Relaxed point defects in In3GaSe3 (Pnnm)

Each is one defect in a periodic cell, named by the atoms that it adds and removes. Nearby atoms may have rearranged, and its site needn't be the most stable one. Unless it was free, the lattice is the bulk crystal's, which may come from another functional.

One interstitial Se atom (Ga12In36Se37, charge +1, atomic moments summing to 0.7 μB), loosely relaxed in r2SCAN:
85
Lattice="0 0 -11.9613 0 -12.342 0 -15.5248 0 0" pbc="T T T"
Se -3.472 -10.778 -11.919
Se -8.566 -10.53 -11.922
Se -13.928 -10.373 -11.902
In -4.388 -8.297 -11.881
Ga -14.834 -8.051 -11.893
Ga -0.66 -4.386 -11.901
In -11.12 -4.152 -11.897
Se -1.554 -2.061 -11.94
Se -12.016 -1.666 -11.929
Ga -7.037 -10.57 -9.977
Se -6.216 -8.23 -9.963
Ga -8.507 -1.901 -10.047
In -14.416 -1.343 -9.975
In -10.59 -0.322 -9.963
In -4.88 -12.034 -9.891
In -1.103 -11.045 -9.875
In -12.124 -10.314 -9.924
Se -0.822 -8.092 -9.917
Se -11.24 -7.804 -9.916
Se -4.279 -4.478 -9.933
Se -14.675 -4.347 -9.942
Se -9.333 -4.235 -9.91
In -3.296 -2.002 -9.928
In -9.181 -7.927 -7.965
In -2.775 -5.954 -7.968
Ga -0.652 -4.389 -7.959
In -11.172 -4.112 -7.952
In -6.044 -4.041 -8.022
Se -1.465 -2.025 -7.963
Se -3.53 -10.659 -7.919
Se -8.472 -10.642 -7.882
Se -13.94 -10.371 -7.94
In -4.551 -8.157 -7.869
Ga -14.848 -8.045 -7.941
In -12.79 -6.411 -7.942
Se -7.075 -1.668 -7.937
Se -12.027 -1.612 -7.95
Se -7.237 -6.092 -7.317
In -1.077 -11.031 -5.979
Se -0.824 -8.073 -5.95
Se -11.281 -7.783 -5.955
Se -4.177 -4.475 -5.988
Se -14.682 -4.336 -5.967
In -14.449 -1.329 -5.972
In -4.817 -12.105 -5.907
In -12.183 -10.285 -5.916
Se -9.538 -4.113 -5.855
In -3.19 -2.025 -5.925
In -10.636 -0.282 -5.924
Ga -7.028 -10.741 -5.808
Ga -8.546 -1.848 -5.819
Se -6.083 -8.482 -5.729
In -6.87 -5.111 -4.304
In -8.881 -7.627 -3.97
Ga -0.637 -4.379 -3.963
Se -6.951 -2.002 -3.973
Se -3.36 -10.851 -3.882
Se -8.589 -10.587 -3.891
Se -13.986 -10.366 -3.926
In -4.238 -8.366 -3.858
Ga -14.876 -8.033 -3.946
In -12.797 -6.427 -3.878
In -2.732 -5.984 -3.935
In -11.299 -4.06 -3.894
Se -1.482 -2.032 -3.889
Se -12.119 -1.56 -3.91
In -12.133 -10.321 -1.95
Se -11.295 -7.809 -1.973
Se -4.198 -4.667 -1.981
Se -9.403 -4.239 -1.98
In -3.385 -2.161 -1.958
Ga -8.452 -1.93 -1.997
In -10.534 -0.31 -1.961
In -4.937 -12.146 -1.927
In -1.043 -11.102 -1.859
Ga -7.047 -10.57 -1.934
Se -6.129 -8.238 -1.946
Se -0.855 -8.057 -1.912
Se -14.677 -4.377 -1.941
In -14.416 -1.357 -1.898
In -2.662 -6.083 -0.141
In -6.66 -4.925 -0.109
In -8.839 -7.533 -0.015
In -12.771 -6.421 -0.001
Se -6.952 -1.952 -0.005

One interstitial Se atom (Ga12In36Se37, charge +3, atomic moments summing to 0.7 μB), relaxed in r2SCAN:
85
Lattice="0 0 -11.9613 0 -12.342 0 -15.5248 0 0" pbc="T T T"
Se -8.655 -10.48 -11.958
In -4.483 -8.273 -11.953
In -2.946 -5.928 -11.953
Ga -14.838 -8.077 -11.894
In -8.889 -7.508 -11.944
In -12.662 -6.59 -11.915
Ga -0.689 -4.582 -11.874
In -11.07 -4.264 -11.918
Se -11.965 -1.736 -11.904
Ga -7.17 -10.517 -9.975
Se -6.265 -8.187 -9.956
Se -4.315 -4.53 -9.965
Se -14.712 -4.316 -9.974
Ga -8.416 -1.893 -9.959
In -5.029 -12.034 -9.949
In -12.17 -10.357 -9.923
Se -0.84 -8.098 -9.948
Se -11.256 -7.882 -9.922
Se -9.307 -4.223 -9.915
In -3.487 -2.029 -9.872
In -1.164 -11.016 -9.842
In -10.446 -0.23 -9.827
In -14.328 -1.385 -9.741
Se -3.588 -10.719 -7.983
In -4.428 -8.216 -7.979
Ga -14.866 -8.044 -7.953
In -12.735 -6.505 -7.961
In -2.839 -5.889 -7.982
Ga -0.708 -4.355 -7.977
Se -1.575 -1.999 -8.016
Se -8.658 -10.52 -7.936
Se -13.988 -10.396 -7.95
In -8.905 -7.488 -7.907
In -6.662 -4.865 -7.933
In -11.159 -4.158 -7.95
Se -6.944 -1.889 -7.936
Se -11.92 -1.626 -7.888
In -5.038 -12.14 -6.026
In -1.141 -11.046 -6.014
Se -6.221 -8.188 -5.979
Se -0.852 -8.072 -5.968
Se -11.308 -7.855 -5.965
Se -4.258 -4.528 -5.995
Se -14.73 -4.3 -6
In -3.341 -2.044 -5.996
In -14.44 -1.312 -6.016
In -10.397 -0.114 -6.045
Ga -7.107 -10.517 -5.948
In -12.248 -10.332 -5.92
Se -9.411 -4.167 -5.914
Ga -8.439 -1.884 -5.923
Ga -0.769 -4.313 -4.089
Se -3.565 -10.735 -3.986
Se -8.627 -10.471 -3.98
In -4.43 -8.226 -3.991
Ga -14.856 -8.062 -4.016
In -8.904 -7.498 -3.992
In -12.721 -6.549 -3.988
In -2.851 -5.907 -4.023
In -6.706 -4.921 -4.042
Se -1.564 -1.963 -3.977
Se -6.929 -1.925 -3.971
Se -14.043 -10.431 -3.925
In -11.221 -4.176 -3.936
Se -12.249 -1.686 -3.81
In -3.578 -2.089 -2.2
In -1.419 -10.692 -2.116
In -5.069 -12.06 -1.99
Ga -7.158 -10.488 -1.985
In -12.152 -10.343 -2.01
Se -6.238 -8.165 -1.999
Se -0.8 -7.981 -1.957
Se -11.278 -7.864 -1.998
Se -4.323 -4.604 -2.023
Se -14.8 -4.478 -1.981
Se -9.349 -4.221 -2.005
Ga -8.434 -1.898 -1.995
In -10.491 -0.266 -1.972
In -13.875 -2.046 -1.762
Se -0.155 -0.532 -0.454
Se -1.789 -2.284 -0.114
Se -3.516 -10.747 -0.044
Se -13.936 -10.416 -0.001
In -6.727 -4.884 0.001
Se -6.951 -1.906 -0.003

One interstitial Se atom (Ga12In36Se37, charge -1, atomic moments summing to 0.6 μB), loosely relaxed in r2SCAN:
85
Lattice="0 0 -11.9613 0 -12.342 0 -15.5248 0 0" pbc="T T T"
In -9.019 -7.337 -11.956
Se -3.28 -10.427 -11.902
Se -8.689 -10.316 -11.912
Ga -0.558 -4.392 -11.942
Se -1.335 -2.033 -11.892
Ga -8.511 -1.909 -10.056
In -12.143 -10.351 -10.02
Ga -7.097 -10.444 -9.982
Se -6.182 -8.138 -10
Se -0.811 -8.096 -9.988
Se -11.296 -7.846 -10.013
Se -4.226 -4.446 -10.036
Se -14.613 -4.348 -9.953
Se -9.378 -4.251 -10.023
In -3.291 -1.973 -9.977
In -14.522 -1.235 -9.976
In -10.63 -0.38 -10.04
In -1.27 -11.004 -9.852
In -5.174 -12.217 -9.499
In -6.629 -4.904 -8.076
In -11.215 -4.196 -8.071
Se -6.964 -1.904 -8.124
Se -13.931 -10.409 -8.021
Se -8.591 -10.448 -7.966
In -4.358 -8.173 -8.009
Ga -14.845 -8.084 -8.015
In -8.938 -7.509 -8.012
In -12.79 -6.493 -8.049
In -2.812 -5.801 -8.04
Ga -0.624 -4.348 -7.987
Se -12.035 -1.691 -8.042
Se -3.607 -10.687 -7.88
Se -1.502 -1.985 -7.947
Se -11.332 -7.855 -6.062
Se -9.396 -4.255 -6.128
Ga -8.489 -1.923 -6.129
In -10.614 -0.39 -6.059
In -1.195 -10.952 -6.002
In -12.148 -10.368 -6.019
Se -6.163 -8.105 -5.999
Se -0.799 -8.054 -6.028
Se -4.228 -4.464 -6.044
Se -14.634 -4.328 -6.024
In -3.378 -1.934 -5.972
In -14.496 -1.233 -6.027
Ga -7.144 -10.402 -5.937
In -5.082 -12.025 -5.47
Se -6.942 -2.185 -4.278
Se -8.856 -10.138 -4.095
In -4.292 -8.181 -4.059
In -9.092 -7.262 -4.125
In -2.793 -5.811 -4.068
Se -1.43 -1.984 -4.051
Se -3.277 -10.563 -4.02
Se -13.956 -10.409 -4.028
Ga -14.839 -8.074 -4.026
In -12.764 -6.469 -4.043
In -6.702 -5.051 -4.037
Ga -0.607 -4.358 -4.045
In -11.083 -4.207 -4.02
Se -12.005 -1.714 -4.048
Se -6.211 -11.901 -2.528
Ga -8.092 -1.33 -2.215
Se -6.175 -7.973 -2.056
Se -4.165 -4.5 -2.058
Se -9.317 -4.117 -2.082
In -10.572 -0.41 -2.104
In -1.222 -10.997 -1.957
In -12.131 -10.384 -2.037
Ga -7.481 -10.015 -2.05
Se -0.794 -8.072 -2.03
Se -11.296 -7.859 -2.037
Se -14.655 -4.34 -2.033
In -3.123 -2.059 -2.002
In -14.482 -1.274 -2.029
In -4.709 -0.287 -0.549
In -6.702 -4.933 -0.182
In -12.759 -6.477 -0.06
In -2.778 -5.79 -0.052
In -11.095 -4.197 -0.142
Se -7.003 -2.038 -0.052
Se -11.975 -1.688 -0.099
Se -13.95 -10.413 -0.04
Ga -14.843 -8.085 -0.029
In -4.383 -8.082 -0.034

In in place of one Se atom (Ga12In37Se35, charge +1), relaxed in r2SCAN:
84
Lattice="0 0 -11.9613 0 -12.342 0 -15.5248 0 0" pbc="T T T"
Se -13.95 -10.39 -11.951
Ga -14.85 -8.047 -11.958
In -8.673 -7.012 -11.957
In -12.691 -6.565 -11.96
In -11.242 -4.167 -11.956
Se -7.072 -1.692 -11.955
In -4.471 -8.185 -11.95
Se -12.081 -1.679 -11.945
In -1.11 -11 -10.011
In -12.138 -10.326 -9.968
Se -6.304 -8.227 -9.963
Se -0.83 -8.052 -9.979
Se -11.201 -7.859 -9.987
Se -4.242 -4.436 -9.977
Se -14.71 -4.316 -9.98
Se -9.376 -4.261 -9.996
In -3.315 -1.946 -9.967
In -14.489 -1.327 -9.961
Ga -8.534 -1.913 -9.894
In -10.663 -0.378 -9.936
In -4.869 -11.944 -9.85
Ga -7.148 -10.603 -9.674
Se -3.417 -10.558 -7.958
Se -13.969 -10.396 -7.997
In -4.434 -8.105 -8
Ga -14.857 -8.043 -7.992
In -12.706 -6.556 -8.008
In -2.803 -5.812 -7.964
In -6.618 -4.833 -7.958
Ga -0.649 -4.313 -7.976
In -11.186 -4.2 -7.977
Se -1.514 -1.958 -7.966
Se -6.997 -1.903 -7.967
Se -12.058 -1.697 -7.965
In -8.862 -7.458 -7.911
Se -8.643 -10.456 -7.81
In -4.857 -11.907 -5.981
In -1.041 -11.016 -6.034
Ga -7.049 -10.466 -5.963
In -12.191 -10.361 -5.977
Se -6.181 -8.109 -5.969
Se -0.806 -8.061 -5.984
Se -11.312 -7.865 -5.978
Se -4.243 -4.437 -5.98
Se -14.676 -4.313 -5.994
Se -9.386 -4.232 -5.98
Ga -8.5 -1.894 -5.979
In -3.339 -1.942 -5.983
In -14.449 -1.329 -5.959
In -10.593 -0.327 -5.982
Se -3.352 -10.558 -4.054
Se -8.636 -10.469 -4.116
Se -13.975 -10.384 -3.96
In -4.387 -8.115 -3.967
Ga -14.863 -8.04 -3.97
In -8.871 -7.494 -4.033
In -12.719 -6.54 -3.959
In -2.791 -5.805 -4.005
In -6.637 -4.857 -4.002
Ga -0.64 -4.309 -3.999
In -11.186 -4.188 -3.982
Se -1.51 -1.962 -4.004
Se -7.012 -1.904 -3.985
Se -12.027 -1.67 -3.957
Ga -7.109 -10.566 -2.257
In -4.85 -11.927 -2.171
In -12.16 -10.316 -1.985
Se -6.26 -8.203 -2.012
Se -0.833 -8.052 -1.972
Se -11.218 -7.856 -1.987
Se -4.242 -4.443 -1.988
Se -14.705 -4.312 -1.995
Se -9.381 -4.245 -1.962
Ga -8.531 -1.903 -2.048
In -3.325 -1.945 -2.011
In -14.49 -1.322 -2.007
In -10.663 -0.358 -1.977
In -1.101 -11.004 -1.948
In -8.196 -11.307 -0.004
Se -3.584 -10.67 -0.011
In -2.814 -5.878 -0.007
In -6.437 -4.634 0
Ga -0.675 -4.342 -0.005
Se -1.526 -1.986 -0.005

In in place of one Se atom (Ga12In37Se35, charge +3), loosely relaxed in r2SCAN:
84
Lattice="0 0 -11.9613 0 -12.342 0 -15.5248 0 0" pbc="T T T"
Se -8.61 -10.559 -11.959
In -8.841 -7.579 -11.96
In -0.11 -0.097 -11.959
In -3.123 -1.975 -10.399
In -1.58 -10.715 -10.072
In -5.011 -12.167 -9.965
Se -0.832 -8.063 -10.018
Se -14.77 -4.381 -10.033
In -14.124 -1.708 -10.035
Ga -7.133 -10.576 -9.943
In -12.093 -10.381 -9.891
Se -6.346 -8.19 -9.881
Se -11.213 -7.898 -9.923
Se -9.295 -4.264 -9.902
Se -4.303 -4.346 -9.938
Ga -8.421 -1.919 -9.937
In -10.518 -0.357 -9.917
Se -1.458 -1.902 -8.167
Se -3.464 -10.682 -8.056
Se -14.088 -10.49 -8.065
Se -12.172 -1.725 -8.066
In -4.363 -8.16 -8.029
Ga -14.88 -8.106 -7.97
In -12.743 -6.589 -7.989
In -2.866 -5.769 -8.025
Ga -0.713 -4.286 -7.976
In -11.242 -4.213 -8.013
Se -8.614 -10.505 -7.906
In -6.626 -4.864 -7.916
Se -6.929 -1.896 -7.93
In -8.884 -7.486 -7.844
In -5.022 -12.204 -5.975
In -1.149 -11.04 -5.97
Ga -7.045 -10.509 -5.991
In -12.392 -10.409 -5.993
Se -6.095 -8.217 -5.983
Se -0.857 -8.091 -5.985
Se -11.415 -7.934 -5.988
Se -4.144 -4.408 -5.984
Se -14.757 -4.294 -5.985
Se -9.469 -4.161 -5.989
Ga -8.486 -1.886 -5.983
In -3.125 -1.946 -5.977
In -14.482 -1.324 -5.982
In -10.401 -0.068 -5.95
Se -8.613 -10.537 -4.065
In -8.874 -7.501 -4.103
In -6.628 -4.846 -4.093
Ga -14.876 -8.097 -4.008
In -12.739 -6.578 -3.983
Ga -0.708 -4.289 -3.981
In -11.225 -4.209 -3.959
Se -6.926 -1.902 -4.043
Se -3.473 -10.665 -3.907
Se -14.073 -10.473 -3.913
In -4.379 -8.148 -3.927
In -2.866 -5.767 -3.941
Se -12.13 -1.705 -3.9
Se -1.461 -1.905 -3.79
In -12.087 -10.375 -2.087
Se -6.363 -8.194 -2.079
Se -9.285 -4.268 -2.062
In -5.007 -12.17 -1.984
Ga -7.135 -10.586 -2.016
Se -0.83 -8.076 -1.957
Se -11.216 -7.891 -2.049
Se -4.313 -4.33 -2.03
Ga -8.414 -1.92 -2.022
In -10.506 -0.348 -2.034
In -1.591 -10.733 -1.888
Se -14.764 -4.382 -1.933
In -14.125 -1.696 -1.943
In -3.117 -1.974 -1.557
Se -3.741 -10.484 0.001
Se -13.79 -10.354 -0.009
Ga -14.799 -8.053 -0.008
In -4.695 -8.029 -0.004
In -12.608 -6.601 -0.005
In -3.125 -5.72 -0.007
In -6.707 -4.871 -0.017
Ga -0.818 -4.405 -0.005
In -11 -4.297 -0.004
Se -6.957 -1.951 0
Se -11.9 -1.782 -0.001

In in place of one Se atom (Ga12In37Se35, charge -1), loosely relaxed in r2SCAN:
84
Lattice="0 0 -11.9613 0 -12.342 0 -15.5248 0 0" pbc="T T T"
Se -3.581 -10.639 -11.96
In -4.431 -8.15 -11.954
In -8.622 -11.224 -11.936
In -8.55 -7.151 -11.94
In -10.557 -0.301 -10.125
In -1.117 -11.02 -10.031
Se -6.241 -8.149 -9.954
Se -0.828 -8.046 -9.984
Se -11.223 -7.922 -9.973
Se -4.287 -4.402 -9.988
Se -14.712 -4.292 -9.991
Se -9.358 -4.32 -9.983
In -3.368 -1.89 -9.978
In -14.419 -1.32 -9.953
In -12.216 -10.39 -9.928
Ga -8.534 -1.943 -9.872
In -4.942 -11.88 -9.827
Ga -7.193 -10.512 -9.849
Se -3.366 -10.542 -7.957
Se -14.058 -10.393 -7.963
In -4.375 -8.099 -7.997
Ga -14.883 -8.027 -7.973
In -12.691 -6.601 -7.999
In -2.818 -5.761 -7.99
In -6.658 -4.878 -7.965
Ga -0.666 -4.27 -7.998
In -11.176 -4.238 -7.969
Se -1.528 -1.93 -7.997
Se -12.035 -1.759 -7.994
In -8.874 -7.53 -7.897
Se -6.975 -1.946 -7.95
Se -8.582 -10.451 -7.824
In -4.825 -11.878 -5.981
In -0.996 -11.06 -5.963
In -12.241 -10.455 -5.972
Ga -7.023 -10.451 -5.971
Se -6.129 -8.092 -5.977
Se -11.332 -7.956 -5.977
Se -0.853 -7.999 -5.982
Se -4.228 -4.419 -5.986
Se -14.71 -4.309 -6.001
Se -9.369 -4.274 -5.98
Ga -8.479 -1.923 -5.978
In -3.318 -1.922 -5.994
In -14.33 -1.381 -6.004
In -10.648 -0.446 -5.957
Se -8.571 -10.46 -4.101
Se -3.376 -10.549 -4.013
Se -14.09 -10.396 -4.003
In -4.351 -8.097 -3.97
Ga -14.899 -8.02 -3.988
In -8.884 -7.542 -4.034
In -12.699 -6.606 -3.96
In -2.788 -5.766 -4.004
In -6.653 -4.911 -4.032
Ga -0.65 -4.257 -3.986
In -11.203 -4.237 -4.011
Se -6.956 -1.964 -4.032
Se -1.506 -1.914 -4.002
Se -12.076 -1.772 -3.964
In -4.965 -11.897 -2.116
Ga -7.196 -10.476 -2.065
In -12.22 -10.4 -2.06
Ga -8.546 -1.955 -2.127
Se -6.215 -8.141 -2.012
Se -0.84 -8.038 -1.968
Se -11.232 -7.927 -1.998
Se -4.265 -4.419 -1.996
Se -14.708 -4.287 -1.987
Se -9.366 -4.332 -2.003
In -3.358 -1.898 -2.023
In -14.403 -1.316 -2.008
In -1.131 -11.026 -1.933
In -10.516 -0.264 -1.789
Se -13.978 -10.396 -0.005
Ga -14.85 -8.047 -0.001
In -12.655 -6.616 -0.002
In -2.842 -5.808 -0.007
In -6.522 -4.578 -0.03
Ga -0.696 -4.287 -0.006
In -11.178 -4.229 -0.012
Se -1.55 -1.942 -0.009
Se -12.062 -1.749 0
Se -7.113 -1.709 -0.017

In in place of one Se atom (Ga12In37Se35, charge -3), relaxed in r2SCAN:
84
Lattice="0 0 -11.9613 0 -12.342 0 -15.5248 0 0" pbc="T T T"
Se -3.618 -10.673 -11.956
In -12.744 -6.527 -11.952
In -2.607 -5.774 -11.954
Se -12.051 -1.69 -11.954
Se -13.995 -10.406 -11.929
In -4.329 -8.114 -11.942
Ga -14.879 -8.049 -11.946
In -3.207 -1.979 -10.187
Ga -7.106 -10.473 -9.972
In -12.166 -10.363 -9.959
Se -6.271 -8.088 -9.974
Se -0.833 -8.057 -9.957
Se -11.286 -7.859 -9.968
Se -4.276 -4.459 -9.979
Se -9.326 -4.227 -10.005
Ga -8.425 -1.876 -10.001
In -10.56 -0.342 -9.98
In -5.056 -12.151 -9.918
In -1.227 -11.124 -9.923
Se -14.613 -4.412 -9.874
In -14.415 -1.462 -9.853
Se -3.632 -10.62 -7.979
Se -13.942 -10.389 -7.95
Ga -14.85 -8.061 -7.977
In -4.478 -8.119 -7.975
In -12.745 -6.481 -7.976
In -2.86 -5.805 -8.01
In -6.636 -4.859 -8.038
Ga -0.667 -4.341 -7.974
In -11.081 -4.2 -7.97
Se -6.957 -1.909 -7.992
Se -11.899 -1.689 -7.962
Se -8.633 -10.463 -7.938
In -8.882 -7.504 -7.949
Se -1.572 -2.012 -7.937
In -14.544 -1.303 -6.051
In -4.983 -11.997 -5.966
In -1.239 -10.992 -6.039
Ga -7.14 -10.489 -5.955
Se -6.26 -8.122 -5.955
Se -0.828 -8.066 -5.988
Se -11.284 -7.855 -5.969
Se -4.296 -4.473 -5.979
Se -14.683 -4.344 -6.008
Se -9.269 -4.246 -5.984
In -3.382 -1.984 -5.988
Ga -8.442 -1.885 -5.984
In -10.524 -0.296 -5.996
In -12.154 -10.344 -5.944
Se -1.517 -1.978 -4.088
Se -3.553 -10.638 -4.002
Se -14.016 -10.435 -3.984
Se -8.632 -10.428 -3.974
Ga -14.87 -8.083 -3.977
In -4.412 -8.139 -3.98
In -8.888 -7.484 -3.955
In -12.78 -6.482 -3.968
In -2.826 -5.8 -3.983
Ga -0.649 -4.316 -4.029
In -11.111 -4.204 -4.014
Se -6.957 -1.891 -3.988
Se -11.958 -1.704 -4.025
In -6.584 -4.834 -3.916
Se -14.611 -4.409 -2.118
In -14.368 -1.466 -2.069
In -5.035 -12.164 -2.038
In -1.209 -11.092 -2.017
Ga -7.086 -10.486 -1.976
In -12.217 -10.39 -1.979
Se -6.207 -8.116 -1.989
Se -0.835 -8.048 -1.97
Se -11.34 -7.884 -1.998
Se -4.208 -4.456 -2.003
Se -9.345 -4.216 -1.981
Ga -8.443 -1.877 -1.991
In -10.588 -0.354 -2.014
In -3.152 -1.965 -1.828
Se -8.65 -10.412 -0.006
In -8.874 -7.497 -0.01
In -6.52 -4.931 -0.044
In -11.168 -4.185 -0.011
Ga -0.576 -3.939 -0.001
Se -6.921 -1.905 -0.027
In -1.11 -1.288 -0.008

In in place of one Se atom (Ga12In37Se35, charge +2, atomic moments summing to 0.6 μB), relaxed in r2SCAN:
84
Lattice="0 0 -11.9613 0 -12.342 0 -15.5248 0 0" pbc="T T T"
Se -13.863 -10.391 -11.955
In -12.633 -6.588 -11.959
In -3.178 -1.996 -10.378
In -5.031 -12.15 -9.974
In -1.543 -10.738 -10.018
Se -0.837 -8.045 -10.001
Se -14.752 -4.373 -10.018
Ga -8.409 -1.913 -9.954
In -10.52 -0.356 -9.954
Ga -7.137 -10.545 -9.946
In -12.125 -10.387 -9.91
Se -6.332 -8.165 -9.905
Se -11.236 -7.901 -9.931
Se -4.296 -4.397 -9.945
Se -9.294 -4.26 -9.926
In -14.162 -1.642 -9.926
Se -1.508 -1.921 -8.147
Se -3.519 -10.686 -8.031
Se -14.062 -10.463 -8.029
In -4.392 -8.168 -8.016
Ga -14.879 -8.092 -7.964
In -12.737 -6.569 -7.983
In -2.851 -5.799 -8.013
Ga -0.71 -4.286 -7.98
In -11.178 -4.218 -7.989
Se -6.919 -1.903 -7.953
Se -12.063 -1.72 -8.007
Se -8.615 -10.501 -7.92
In -8.891 -7.501 -7.885
In -6.632 -4.875 -7.943
In -5.012 -12.166 -5.967
In -1.165 -11.037 -5.982
Ga -7.066 -10.508 -5.988
In -12.335 -10.395 -5.979
Se -6.141 -8.196 -5.984
Se -0.857 -8.081 -5.978
Se -11.386 -7.916 -5.981
Se -4.175 -4.443 -5.984
Se -14.752 -4.279 -5.989
Se -9.381 -4.205 -5.989
In -3.19 -1.975 -5.977
Ga -8.46 -1.891 -5.987
In -14.457 -1.315 -5.975
In -10.477 -0.181 -5.988
In -8.889 -7.523 -4.065
In -6.631 -4.851 -4.053
Se -8.613 -10.535 -4.043
Ga -14.878 -8.078 -3.996
In -12.735 -6.553 -3.983
Ga -0.705 -4.282 -3.982
In -11.158 -4.211 -3.978
Se -6.92 -1.906 -4.029
Se -12.015 -1.703 -3.967
Se -3.515 -10.661 -3.944
Se -14.063 -10.448 -3.928
In -4.404 -8.145 -3.944
In -2.858 -5.78 -3.948
Se -1.506 -1.918 -3.814
Se -6.345 -8.179 -2.064
In -14.143 -1.606 -2.054
In -4.988 -12.138 -1.972
In -1.513 -10.739 -1.972
Ga -7.129 -10.567 -2.019
In -12.132 -10.385 -2.045
Se -0.835 -8.031 -1.955
Se -11.248 -7.898 -2.033
Se -14.741 -4.359 -1.959
Se -4.297 -4.353 -2.022
Se -9.285 -4.259 -2.035
Ga -8.405 -1.909 -2.013
In -10.507 -0.34 -2.017
In -3.133 -1.978 -1.549
Se -8.613 -10.541 -0.002
Se -3.709 -10.501 -0.001
Ga -14.812 -8.069 0.001
In -4.65 -8.058 -0.011
In -8.861 -7.569 -0.005
In -3.069 -5.743 -0.015
In -6.685 -4.885 -0.026
Ga -0.765 -4.399 -0.016
In -11.034 -4.262 -0.001
Se -6.932 -1.952 -0.003
Se -11.928 -1.76 -0.001
In -0.264 -0.24 -0.001

In in place of one Se atom (Ga12In37Se35, charge -2, atomic moments summing to 0.6 μB), relaxed in r2SCAN:
84
Lattice="0 0 -11.9613 0 -12.342 0 -15.5248 0 0" pbc="T T T"
Se -3.614 -10.629 -11.957
Ga -14.866 -8.059 -11.951
In -4.355 -8.077 -11.954
In -12.736 -6.532 -11.951
Se -12.023 -1.702 -11.956
Se -13.989 -10.416 -11.94
In -2.603 -5.765 -11.949
Ga -0.553 -3.946 -11.938
In -3.301 -2.02 -10.25
In -1.284 -11.061 -9.98
Ga -7.107 -10.46 -9.972
In -12.175 -10.37 -9.962
Se -6.269 -8.087 -9.973
Se -0.83 -8.081 -9.962
Se -11.29 -7.87 -9.959
Se -4.298 -4.498 -9.976
Se -9.324 -4.231 -9.985
Ga -8.425 -1.884 -9.985
In -10.549 -0.335 -9.973
In -5.057 -12.122 -9.945
Se -14.601 -4.455 -9.865
In -14.313 -1.56 -9.889
Se -3.612 -10.642 -7.992
Se -13.977 -10.423 -7.971
Ga -14.853 -8.079 -7.972
In -4.463 -8.139 -7.983
In -12.745 -6.5 -7.971
In -2.857 -5.818 -7.995
In -6.65 -4.864 -8.007
Ga -0.678 -4.336 -7.975
In -11.097 -4.206 -7.965
Se -1.58 -2.003 -8.023
Se -6.937 -1.904 -7.991
Se -11.935 -1.694 -7.964
Se -8.62 -10.465 -7.943
In -8.89 -7.509 -7.943
In -4.969 -12.024 -5.966
In -1.226 -11.008 -6.023
Ga -7.118 -10.501 -5.965
In -12.179 -10.359 -5.962
Se -6.242 -8.138 -5.963
Se -0.836 -8.078 -5.987
Se -11.295 -7.874 -5.969
Se -4.261 -4.466 -5.973
Se -14.715 -4.315 -5.995
Se -9.277 -4.232 -5.985
In -3.324 -1.982 -5.99
Ga -8.428 -1.878 -5.986
In -14.513 -1.307 -6.005
In -10.517 -0.291 -6.003
Se -3.552 -10.637 -3.994
Se -8.631 -10.45 -3.989
Se -14.019 -10.433 -3.984
Ga -14.873 -8.08 -3.981
In -4.418 -8.136 -3.977
In -8.9 -7.485 -3.982
In -12.776 -6.489 -3.967
In -2.83 -5.796 -3.97
Ga -0.654 -4.319 -3.993
In -11.117 -4.205 -4.016
Se -1.546 -1.978 -3.978
Se -6.942 -1.883 -3.986
Se -11.95 -1.699 -4.03
In -6.584 -4.827 -3.933
Se -14.603 -4.412 -2.097
In -14.31 -1.476 -2.081
In -5.027 -12.054 -2.013
In -1.194 -11.053 -2.025
Ga -7.12 -10.455 -1.988
In -12.212 -10.383 -1.986
Se -6.231 -8.106 -1.997
Se -0.833 -8.048 -1.967
Se -11.329 -7.882 -2.003
Se -4.213 -4.436 -1.982
Se -9.34 -4.219 -1.994
Ga -8.439 -1.88 -1.994
In -10.567 -0.335 -2.025
In -3.272 -1.929 -1.787
Se -8.648 -10.421 -0.009
In -8.893 -7.489 0
In -6.555 -4.92 -0.049
In -11.145 -4.199 -0.009
Se -6.936 -1.907 -0.017
In -1.055 -1.235 -0.001
